Relaxed structures from a DFT study of Cu(CH3C(CH2)CH3) adsorbed on Al-terminated θ-CuAl2(001)

They can include metastable forms and reference structures, such as a clean host or a free molecule. Learned potentials proposed many of the starting structures, and made any amorphous part.

A slab (Al64C4Cu25H8), relaxed in rev-vdW-DF2 with the first 48 atoms held:
101
Lattice="12.0884 0 0 0 12.0884 0 0 0 25" pbc="T T F"
Al 3.979 0.957 6
Al 10.023 0.957 6
Al 0.957 2.065 6
Al 7.001 2.065 6
Al 5.088 3.979 6
Al 11.132 3.979 6
Al 2.065 5.088 6
Al 8.11 5.088 6
Al 3.979 7.001 6
Al 10.023 7.001 6
Al 0.957 8.11 6
Al 7.001 8.11 6
Al 5.088 10.023 6
Al 11.132 10.023 6
Al 2.065 11.132 6
Al 8.11 11.132 6
Cu 0 0 7.218
Cu 6.044 0 7.218
Cu 3.022 3.022 7.218
Cu 9.066 3.022 7.218
Cu 0 6.044 7.218
Cu 6.044 6.044 7.218
Cu 3.022 9.066 7.218
Cu 9.066 9.066 7.218
Al 2.065 0.957 8.435
Al 8.11 0.957 8.435
Al 5.088 2.065 8.435
Al 11.132 2.065 8.435
Al 0.957 3.979 8.435
Al 7.001 3.979 8.435
Al 3.979 5.088 8.435
Al 10.023 5.088 8.435
Al 2.065 7.001 8.435
Al 8.11 7.001 8.435
Al 5.088 8.11 8.435
Al 11.132 8.11 8.435
Al 0.957 10.023 8.435
Al 7.001 10.023 8.435
Al 3.979 11.132 8.435
Al 10.023 11.132 8.435
Cu 0 0 9.653
Cu 6.044 0 9.653
Cu 3.022 3.022 9.653
Cu 9.066 3.022 9.653
Cu 0 6.044 9.653
Cu 6.044 6.044 9.653
Cu 3.022 9.066 9.653
Cu 9.066 9.066 9.653
Al 3.975 0.941 10.825
Al 10.019 0.938 10.819
Al 0.945 2.073 10.825
Al 6.99 2.078 10.817
Al 5.099 3.971 10.823
Al 11.143 3.966 10.815
Al 2.07 5.102 10.825
Al 8.116 5.104 10.818
Al 3.962 6.99 10.813
Al 10.027 6.982 10.819
Al 0.939 8.113 10.817
Al 6.971 8.116 10.81
Al 5.096 10.023 10.818
Al 11.153 10.021 10.814
Al 2.08 11.142 10.816
Al 8.109 11.15 10.818
Cu 9.063 9.065 12.028
Cu 3.022 3.022 12.132
Cu 9.065 3.021 12.113
Cu 6.039 6.056 12.129
Cu 12.075 6.054 12.137
Cu 3.012 9.069 12.105
Cu 0.006 12.08 12.132
Cu 6.061 12.082 12.137
Al 2.129 0.891 13.091
Al 8.166 0.922 13.087
Al 5.14 2.108 13.098
Al 11.143 2.074 13.118
Al 0.904 3.938 13.097
Al 6.988 3.973 13.118
Al 3.927 5.145 13.095
Al 9.987 5.105 13.101
Al 2.067 7.001 13.123
Al 8.117 6.97 13.147
Al 5.09 8.155 13.09
Al 0.922 9.967 13.085
Al 3.99 11.12 13.136
Al 11.123 8.11 13.215
Al 6.981 10.004 13.185
Al 10.035 11.138 13.179
Cu 9.035 9.059 14.387
H 6.319 8.361 16.163
H 6.931 10.879 16.279
H 7.6 7.141 16.413
C 9.652 8.855 16.353
C 8.305 9.2 16.436
H 8.645 11.35 16.439
H 9.961 7.813 16.466
H 10.428 9.61 16.497
C 7.257 8.147 16.697
C 7.89 10.616 16.751
H 7.023 8.137 17.778
H 7.749 10.709 17.845

A slab (Al64C4Cu25H8), relaxed in rev-vdW-DF2 with the first 48 atoms held:
101
Lattice="12.0884 0 0 0 12.0884 0 0 0 25" pbc="T T F"
Al 3.979 0.957 6
Al 10.023 0.957 6
Al 0.957 2.065 6
Al 7.001 2.065 6
Al 5.088 3.979 6
Al 11.132 3.979 6
Al 2.065 5.088 6
Al 8.11 5.088 6
Al 3.979 7.001 6
Al 10.023 7.001 6
Al 0.957 8.11 6
Al 7.001 8.11 6
Al 5.088 10.023 6
Al 11.132 10.023 6
Al 2.065 11.132 6
Al 8.11 11.132 6
Cu 0 0 7.218
Cu 6.044 0 7.218
Cu 3.022 3.022 7.218
Cu 9.066 3.022 7.218
Cu 0 6.044 7.218
Cu 6.044 6.044 7.218
Cu 3.022 9.066 7.218
Cu 9.066 9.066 7.218
Al 2.065 0.957 8.435
Al 8.11 0.957 8.435
Al 5.088 2.065 8.435
Al 11.132 2.065 8.435
Al 0.957 3.979 8.435
Al 7.001 3.979 8.435
Al 3.979 5.088 8.435
Al 10.023 5.088 8.435
Al 2.065 7.001 8.435
Al 8.11 7.001 8.435
Al 5.088 8.11 8.435
Al 11.132 8.11 8.435
Al 0.957 10.023 8.435
Al 7.001 10.023 8.435
Al 3.979 11.132 8.435
Al 10.023 11.132 8.435
Cu 0 0 9.653
Cu 6.044 0 9.653
Cu 3.022 3.022 9.653
Cu 9.066 3.022 9.653
Cu 0 6.044 9.653
Cu 6.044 6.044 9.653
Cu 3.022 9.066 9.653
Cu 9.066 9.066 9.653
Al 3.959 0.948 10.79
Al 10.021 0.934 10.799
Al 6.976 2.09 10.818
Al 11.168 3.961 10.803
Al 2.074 5.109 10.796
Al 8.11 5.1 10.825
Al 10.026 6.994 10.841
Al 0.954 8.12 10.816
Al 6.985 8.097 10.813
Al 5.103 10.008 10.796
Al 11.149 10.012 10.782
Al 8.143 11.123 10.812
Al 0.993 2.044 10.869
Al 5.059 3.989 10.862
Al 3.966 7.029 10.858
Al 2.045 11.177 10.899
Cu 2.977 9.136 12.017
Cu 0.016 0.014 12.121
Cu 9.047 3.026 12.12
Cu 9.058 9.037 12.124
Cu 6.126 12.076 12.102
Cu 3.01 3.01 12.179
Cu 0.032 6.091 12.151
Cu 5.985 6.066 12.175
Al 6.896 9.88 13.043
Al 4.036 11.254 13.039
Al 8.238 0.865 13.076
Al 5.085 2.012 13.136
Al 11.146 2.126 13.054
Al 6.911 3.911 13.098
Al 0.922 3.979 13.106
Al 10.024 5.102 13.112
Al 3.775 5.247 13.071
Al 8.135 6.929 13.108
Al 11.257 8.272 13.055
Al 10.087 11.064 13.152
Al 1.947 1.037 13.434
Al 1.961 7.244 13.364
Al 4.932 8.076 13.381
Al 0.936 10.223 13.47
Cu 3.041 9.368 14.402
C 1.767 0.333 15.405
C 1.602 10.876 15.366
H 11.687 0.677 15.552
H 3.93 0.28 15.788
H 0.702 10.557 15.927
H 2.428 10.409 15.976
C 0.532 0.949 16.074
H 0.591 2.049 16.11
C 3.014 0.739 16.197
H 3.159 1.832 16.2
H 0.439 0.583 17.116
H 2.925 0.41 17.251

A slab (Al64C4Cu25H8), relaxed in rev-vdW-DF2 with the first 48 atoms held:
101
Lattice="12.0884 0 0 0 12.0884 0 0 0 25" pbc="T T F"
Al 3.979 0.957 6
Al 10.023 0.957 6
Al 0.957 2.065 6
Al 7.001 2.065 6
Al 5.088 3.979 6
Al 11.132 3.979 6
Al 2.065 5.088 6
Al 8.11 5.088 6
Al 3.979 7.001 6
Al 10.023 7.001 6
Al 0.957 8.11 6
Al 7.001 8.11 6
Al 5.088 10.023 6
Al 11.132 10.023 6
Al 2.065 11.132 6
Al 8.11 11.132 6
Cu 0 0 7.218
Cu 6.044 0 7.218
Cu 3.022 3.022 7.218
Cu 9.066 3.022 7.218
Cu 0 6.044 7.218
Cu 6.044 6.044 7.218
Cu 3.022 9.066 7.218
Cu 9.066 9.066 7.218
Al 2.065 0.957 8.435
Al 8.11 0.957 8.435
Al 5.088 2.065 8.435
Al 11.132 2.065 8.435
Al 0.957 3.979 8.435
Al 7.001 3.979 8.435
Al 3.979 5.088 8.435
Al 10.023 5.088 8.435
Al 2.065 7.001 8.435
Al 8.11 7.001 8.435
Al 5.088 8.11 8.435
Al 11.132 8.11 8.435
Al 0.957 10.023 8.435
Al 7.001 10.023 8.435
Al 3.979 11.132 8.435
Al 10.023 11.132 8.435
Cu 0 0 9.653
Cu 6.044 0 9.653
Cu 3.022 3.022 9.653
Cu 9.066 3.022 9.653
Cu 0 6.044 9.653
Cu 6.044 6.044 9.653
Cu 3.022 9.066 9.653
Cu 9.066 9.066 9.653
Al 3.972 0.928 10.811
Al 10.01 0.945 10.817
Al 0.939 2.064 10.818
Al 6.983 2.072 10.818
Al 5.106 3.983 10.819
Al 11.15 3.975 10.818
Al 2.068 5.11 10.813
Al 8.122 5.099 10.816
Al 3.976 6.984 10.818
Al 10.015 6.989 10.824
Al 0.947 8.124 10.816
Al 6.986 8.114 10.825
Al 5.097 10.007 10.814
Al 11.148 10.02 10.825
Al 2.065 11.141 10.818
Al 8.117 11.144 10.823
Cu 3.023 3.021 12.028
Cu 0.006 0.017 12.137
Cu 9.066 3.021 12.113
Cu 6.035 6.031 12.137
Cu 0.009 6.051 12.131
Cu 3.02 9.059 12.106
Cu 9.067 9.066 12.132
Cu 6.032 12.083 12.13
Al 8.114 0.945 13.118
Al 11.162 2.119 13.088
Al 6.982 3.941 13.099
Al 10.016 5.098 13.119
Al 8.152 6.948 13.096
Al 2.121 6.968 13.085
Al 5.087 8.111 13.124
Al 11.197 8.173 13.091
Al 0.967 10.034 13.135
Al 6.943 9.971 13.095
Al 3.929 11.141 13.089
Al 9.979 11.185 13.098
Al 2.079 0.944 13.194
Al 5.115 2.072 13.152
Al 0.945 3.988 13.173
Al 3.978 5.082 13.213
Cu 3.025 2.999 14.387
H 3.617 0.29 16.21
H 1.121 1.004 16.302
C 3.249 3.643 16.343
H 4.883 1.528 16.434
C 2.854 2.311 16.445
H 0.719 2.736 16.445
H 4.301 3.915 16.454
H 2.523 4.449 16.474
C 3.866 1.23 16.725
C 1.423 1.956 16.765
H 3.87 1.018 17.811
H 1.324 1.83 17.86

A slab (Al64C4Cu25H8), relaxed in rev-vdW-DF2 with the first 48 atoms held:
101
Lattice="12.0884 0 0 0 12.0884 0 0 0 25" pbc="T T F"
Al 3.979 0.957 6
Al 10.023 0.957 6
Al 0.957 2.065 6
Al 7.001 2.065 6
Al 5.088 3.979 6
Al 11.132 3.979 6
Al 2.065 5.088 6
Al 8.11 5.088 6
Al 3.979 7.001 6
Al 10.023 7.001 6
Al 0.957 8.11 6
Al 7.001 8.11 6
Al 5.088 10.023 6
Al 11.132 10.023 6
Al 2.065 11.132 6
Al 8.11 11.132 6
Cu 0 0 7.218
Cu 6.044 0 7.218
Cu 3.022 3.022 7.218
Cu 9.066 3.022 7.218
Cu 0 6.044 7.218
Cu 6.044 6.044 7.218
Cu 3.022 9.066 7.218
Cu 9.066 9.066 7.218
Al 2.065 0.957 8.435
Al 8.11 0.957 8.435
Al 5.088 2.065 8.435
Al 11.132 2.065 8.435
Al 0.957 3.979 8.435
Al 7.001 3.979 8.435
Al 3.979 5.088 8.435
Al 10.023 5.088 8.435
Al 2.065 7.001 8.435
Al 8.11 7.001 8.435
Al 5.088 8.11 8.435
Al 11.132 8.11 8.435
Al 0.957 10.023 8.435
Al 7.001 10.023 8.435
Al 3.979 11.132 8.435
Al 10.023 11.132 8.435
Cu 0 0 9.653
Cu 6.044 0 9.653
Cu 3.022 3.022 9.653
Cu 9.066 3.022 9.653
Cu 0 6.044 9.653
Cu 6.044 6.044 9.653
Cu 3.022 9.066 9.653
Cu 9.066 9.066 9.653
Al 10.036 0.926 10.778
Al 3.978 0.956 10.812
Al 0.952 2.083 10.805
Al 11.137 3.965 10.804
Al 2.047 5.117 10.779
Al 8.111 5.089 10.805
Al 3.948 7.014 10.777
Al 10.031 7.008 10.825
Al 6.987 8.115 10.804
Al 5.105 10.019 10.805
Al 2.063 11.13 10.806
Al 8.139 11.113 10.78
Al 7.006 2.06 10.866
Al 5.082 3.984 10.866
Al 0.957 8.108 10.87
Al 11.13 10.023 10.869
Cu 12.056 6.067 12.116
Cu 9.088 9.033 12.115
Cu 3.01 9.079 12.113
Cu 0.012 12.078 12.113
Cu 6.125 0.006 12.156
Cu 9.059 2.934 12.156
Cu 3.028 3.103 12.157
Cu 5.955 6.037 12.157
Al 8.543 0.522 13.076
Al 2.116 0.99 13.105
Al 5.118 2.096 13.129
Al 11.19 2.079 13.116
Al 0.911 3.989 13.124
Al 6.977 3.955 13.13
Al 9.963 5.04 13.106
Al 3.541 5.524 13.076
Al 8.061 6.941 13.106
Al 5.101 8.169 13.115
Al 7.011 9.978 13.124
Al 4.012 11.183 13.105
Al 1.263 10.331 13.365
Al 10.77 7.748 13.482
Al 1.558 7.472 13.587
Al 10.49 10.628 13.582
Cu 0.007 9.079 14.965
H 2.817 10.102 16.387
H 0.979 11.916 16.372
H 2.402 8.44 16.89
C 0.735 9.834 16.939
H 11.407 11.482 16.867
C 11.855 8.854 17.053
C 2.199 9.504 17.073
C 0.384 11.295 17.059
H 0.045 7.814 17.237
H 10.81 9.12 17.226
H 2.53 9.746 18.1
H 0.615 11.638 18.085

A slab (Al64C4Cu25H8), relaxed in rev-vdW-DF2 with the first 48 atoms held:
101
Lattice="12.0884 0 0 0 12.0884 0 0 0 25" pbc="T T F"
Al 3.979 0.957 6
Al 10.023 0.957 6
Al 0.957 2.065 6
Al 7.001 2.065 6
Al 5.088 3.979 6
Al 11.132 3.979 6
Al 2.065 5.088 6
Al 8.11 5.088 6
Al 3.979 7.001 6
Al 10.023 7.001 6
Al 0.957 8.11 6
Al 7.001 8.11 6
Al 5.088 10.023 6
Al 11.132 10.023 6
Al 2.065 11.132 6
Al 8.11 11.132 6
Cu 0 0 7.218
Cu 6.044 0 7.218
Cu 3.022 3.022 7.218
Cu 9.066 3.022 7.218
Cu 0 6.044 7.218
Cu 6.044 6.044 7.218
Cu 3.022 9.066 7.218
Cu 9.066 9.066 7.218
Al 2.065 0.957 8.435
Al 8.11 0.957 8.435
Al 5.088 2.065 8.435
Al 11.132 2.065 8.435
Al 0.957 3.979 8.435
Al 7.001 3.979 8.435
Al 3.979 5.088 8.435
Al 10.023 5.088 8.435
Al 2.065 7.001 8.435
Al 8.11 7.001 8.435
Al 5.088 8.11 8.435
Al 11.132 8.11 8.435
Al 0.957 10.023 8.435
Al 7.001 10.023 8.435
Al 3.979 11.132 8.435
Al 10.023 11.132 8.435
Cu 0 0 9.653
Cu 6.044 0 9.653
Cu 3.022 3.022 9.653
Cu 9.066 3.022 9.653
Cu 0 6.044 9.653
Cu 6.044 6.044 9.653
Cu 3.022 9.066 9.653
Cu 9.066 9.066 9.653
Al 2.085 5.073 10.749
Al 3.954 0.923 10.793
Al 9.995 0.956 10.814
Al 0.935 2.086 10.814
Al 6.971 2.095 10.802
Al 5.073 3.993 10.833
Al 11.141 3.99 10.822
Al 8.142 5.111 10.794
Al 3.995 6.983 10.751
Al 10.032 6.99 10.788
Al 6.979 8.131 10.814
Al 5.076 10.013 10.822
Al 11.143 10.011 10.792
Al 2.074 11.121 10.792
Al 8.11 11.159 10.815
Al 0.947 8.12 10.86
Cu 6.026 0.017 12.118
Cu 12.049 0.053 12.103
Cu 3.014 2.983 12.116
Cu 9.051 3.044 12.119
Cu 6.085 6.053 12.117
Cu 9.012 9.106 12.103
Cu 0.106 6.103 12.212
Cu 2.964 8.966 12.21
Al 2.589 6.475 13.001
Al 2.091 0.889 13.088
Al 8.121 0.948 13.106
Al 5.101 2.049 13.099
Al 11.089 2.093 13.137
Al 0.89 3.891 13.071
Al 7.015 3.961 13.098
Al 10.054 5.117 13.126
Al 8.18 6.974 13.087
Al 5.168 8.172 13.077
Al 10.99 8.168 13.073
Al 6.968 10.061 13.135
Al 0.88 10.155 13.067
Al 3.95 11.11 13.119
Al 9.974 11.181 13.103
Al 4.399 4.668 13.455
Cu 1.078 7.992 14.056
C 1.703 7.207 15.933
H 1.247 6.215 15.986
H 2.795 7.24 15.954
C 0.963 8.339 16.236
H 2.664 9.692 16.157
H 1.079 10.511 16.244
H 11.142 7.3 16.333
H 11.011 9.083 16.309
C 1.653 9.634 16.582
C 11.611 8.234 16.671
H 1.738 9.712 17.683
H 11.571 8.257 17.776
